Relaxed structures from a DFT study of gaseous BH2(vinyl); name: vinylborane

They can include metastable forms and fragments. An ion may have rearranged or come apart. Learned potentials proposed many of the starting structures.

The neutral form of BH2(vinyl) (1 B, 2 C and 5 H atoms, singlet), relaxed in ωB97X-D3(BJ):
8
pbc="F F F"
B -1.21 0.427 0.111
H -1.083 1.048 1.129
H -2.28 0.394 -0.426
C 1.198 -0.247 0.162
C 0.018 -0.307 -0.467
H 1.307 0.319 1.084
H 2.09 -0.748 -0.207
H -0.04 -0.886 -1.387

The cation of BH2(vinyl) (1 B, 2 C and 5 H atoms, charge +1, doublet), relaxed in ωB97X-D3(BJ):
8
pbc="F F F"
B -0.735 -0.254 -1.09
H -1.257 0.595 -1.736
H -0.528 -1.362 -1.505
C 0.961 0.317 0.823
C -0.301 -0.047 0.37
H 1.861 0.093 0.251
H 1.08 0.859 1.76
H -1.081 -0.201 1.127

The anion of BH2(vinyl) (1 B, 2 C and 5 H atoms, charge -1, doublet), relaxed in ωB97X-D3(BJ):
8
pbc="F F F"
B -1.235 0.446 0.142
H -1.185 1.103 1.169
H -2.308 0.377 -0.434
C 1.27 -0.278 0.132
C -0.014 -0.255 -0.396
H 1.507 0.253 1.053
H 2.09 -0.819 -0.34
H -0.124 -0.829 -1.325

The neutral form of BH(vinyl) (1 B, 2 C and 4 H atoms, doublet), relaxed in ωB97X-D3(BJ):
7
pbc="F F F"
B -0.643 -0.559 1.202
H -0.985 -0.872 2.281
C 0.685 0.59 -0.681
C -0.285 -0.239 -0.143
H 0.792 0.7 -1.753
H 1.364 1.152 -0.052
H -0.928 -0.771 -0.854

The cation of BH(vinyl) (1 B, 2 C and 4 H atoms, charge +1, singlet), relaxed in ωB97X-D3(BJ):
7
pbc="F F F"
B -0.572 -0.515 1.132
H -0.645 -0.586 2.303
C 0.587 0.526 -0.602
C -0.4 -0.355 -0.293
H 0.835 0.751 -1.637
H 1.173 1.045 0.154
H -0.978 -0.866 -1.057

The anion of BH(vinyl) (1 B, 2 C and 4 H atoms, charge -1, singlet), relaxed in ωB97X-D3(BJ):
7
pbc="F F F"
B -0.639 -0.396 1.147
H -0.691 -1.571 1.463
C 0.641 0.397 -1.151
C 0.024 0.015 -0.044
H 0.131 0.478 -2.118
H 1.705 0.661 -1.179
H -1.171 0.416 1.881
